Relaxed point defects in AlInSb2 (I-42d)

Each is one defect in a periodic cell, named by the atoms that it adds and removes. Nearby atoms may have rearranged, and its site needn't be the most stable one. Unless it was free, the lattice is the bulk crystal's, which may come from another functional.

One interstitial H atom (Al12HIn12Sb24, charge +1), loosely relaxed in r2SCAN+rVV10:
49
Lattice="3.1676 -9.5027 -6.3165 3.1676 9.5027 -6.3165 9.5027 -3.1676 6.3165" pbc="T T T"
Al 6.302 -3.175 -9.506
Al 6.236 3.233 -9.409
In 9.8 -0.285 -9.151
Sb 4.727 -4.616 -7.899
Sb 4.707 1.702 -7.879
Sb 7.838 -1.756 -7.833
In 6.386 -6.293 -6.358
Al 9.477 -3.192 -6.29
In 6.3 0.029 -6.277
In 12.66 0 -6.26
Al 9.442 3.178 -6.296
In 6.255 6.318 -6.318
Sb 4.361 -7.717 -4.94
Sb 8.023 -4.746 -4.695
Sb 14.344 -4.743 -4.735
Sb 4.589 -1.583 -4.73
Sb 10.918 -1.585 -4.721
Sb 8.023 1.59 -4.714
Sb 4.583 4.727 -4.727
H 5.229 -8.903 -3.973
Al 9.505 -6.335 -3.168
In 12.632 -3.169 -3.154
Al 3.127 0 -3.17
Al 9.463 6.305 -3.185
In 6.299 -3.148 -3.144
Al 9.474 -0.001 -3.149
In 6.309 3.171 -3.142
In 12.622 3.176 -3.15
Sb 10.997 -11.187 -1.625
Sb 4.72 -4.864 -1.566
Sb 11.057 -4.879 -1.571
Sb 7.899 -1.459 -1.57
Sb 1.548 -1.448 -1.585
Sb 4.728 1.434 -1.588
Sb 11.057 1.453 -1.575
Sb 7.889 4.882 -1.57
Sb 7.938 -7.731 -1.52
Al 12.537 6.302 -0.097
Al 12.653 -6.324 -0.011
In 9.476 -3.171 0.008
Al 6.332 0.017 -0.012
Al 12.626 -0.006 0
In 9.481 3.167 -0.003
Sb 4.883 -1.629 1.512
Sb 11.188 -7.875 1.588
Sb 7.762 -4.759 1.577
Sb 11.179 -1.584 1.582
Sb 7.772 1.586 1.58
In 9.481 0.003 3.153

One interstitial H atom (Al12HIn12Sb24, charge -1), loosely relaxed in r2SCAN+rVV10:
49
Lattice="3.1676 -9.5027 -6.3165 3.1676 9.5027 -6.3165 9.5027 -3.1676 6.3165" pbc="T T T"
In 9.432 -0.091 -9.417
Al 6.271 3.117 -9.422
Sb 7.697 -1.858 -8.07
Sb 4.735 -4.664 -7.864
Sb 4.58 1.91 -7.73
In 6.312 0.039 -6.489
Al 9.414 -3.066 -6.419
In 6.349 -6.337 -6.275
Al 3.184 -3.147 -6.315
In 12.647 0.01 -6.293
Sb 8.109 -4.733 -4.774
Sb 14.388 -4.703 -4.753
Sb 4.665 -1.546 -4.772
Sb 8.102 1.515 -4.819
Sb 4.967 4.744 -4.767
Sb 4.626 -7.923 -4.699
Sb 10.964 -1.633 -4.743
Al 2.905 5.896 -3.599
Al 9.526 -6.34 -3.181
In 6.382 -3.155 -3.215
Al 3.21 0 -3.17
Al 9.551 -0.01 -3.189
In 12.757 -3.096 -3.091
In 6.485 3.069 -3.147
Sb 4.803 -4.886 -1.651
Sb 7.917 -7.81 -1.617
Sb 11.113 -4.871 -1.599
Sb 1.617 -1.441 -1.588
Sb 7.938 -1.429 -1.596
Sb 4.773 1.473 -1.576
Sb 11.037 1.556 -1.614
Sb 7.879 4.952 -1.612
Sb 11.039 -11.242 -1.545
In 3.331 -3.093 -0.079
Al 6.367 -6.328 -0.031
In 9.541 -3.139 -0.024
Al 0.028 0.016 -0.006
Al 6.389 0.054 0
In 9.481 3.295 -0.031
Al 12.395 0.449 0.388
Sb 11.245 -7.925 1.57
Sb 7.82 -4.735 1.552
Sb 11.207 -1.581 1.633
Sb 4.939 -1.51 1.584
Sb 7.861 1.62 1.576
H 11.557 1.615 1.561
In 9.54 -6.321 3.13
Al 6.341 -3.169 3.123
In 9.469 -0.042 3.22

One interstitial H atom (Al12HIn12Sb24, atomic moments summing to 0.4 μB), loosely relaxed in r2SCAN+rVV10:
49
Lattice="3.1676 -9.5027 -6.3165 3.1676 9.5027 -6.3165 9.5027 -3.1676 6.3165" pbc="T T T"
Al 6.325 -3.143 -9.507
Al 6.248 3.229 -9.411
In 9.646 -0.177 -9.312
Sb 4.735 -4.582 -7.938
Sb 4.728 1.694 -7.861
Sb 7.882 -1.773 -7.827
In 6.352 -6.267 -6.37
Al 9.476 -3.21 -6.267
In 6.323 -0.011 -6.281
In 12.67 -0.017 -6.253
Al 9.475 3.152 -6.304
In 6.286 6.328 -6.314
Sb 4.241 -7.568 -5.06
Sb 8.028 -4.779 -4.677
Sb 14.363 -4.718 -4.737
Sb 4.586 -1.59 -4.718
Sb 10.927 -1.599 -4.706
Sb 8.027 1.583 -4.713
Sb 4.598 4.733 -4.723
H 5.377 -8.782 -4.083
Al 3.123 -0.009 -3.151
In 12.619 3.18 -3.161
Al 9.438 6.296 -3.191
Al 9.481 -6.38 -3.127
In 6.302 -3.169 -3.141
In 12.64 -3.176 -3.129
Al 9.481 -0.004 -3.141
In 6.309 3.155 -3.131
Sb 10.973 -11.207 -1.644
Sb 4.729 -4.882 -1.554
Sb 11.055 -4.898 -1.561
Sb 1.537 -1.45 -1.566
Sb 7.898 -1.46 -1.568
Sb 4.719 1.43 -1.563
Sb 11.065 1.45 -1.563
Sb 7.891 4.869 -1.555
Sb 7.929 -7.806 -1.508
Al 12.541 6.344 -0.098
Al 12.655 -6.347 0.002
In 9.471 -3.181 0.015
Al 6.322 -0.007 0.007
Al 12.638 -0.012 0.012
In 9.492 3.165 0.019
Sb 4.884 -1.635 1.546
Sb 11.182 -7.884 1.61
Sb 7.749 -4.763 1.588
Sb 11.179 -1.588 1.59
Sb 7.768 1.579 1.586
In 9.474 -0.004 3.17
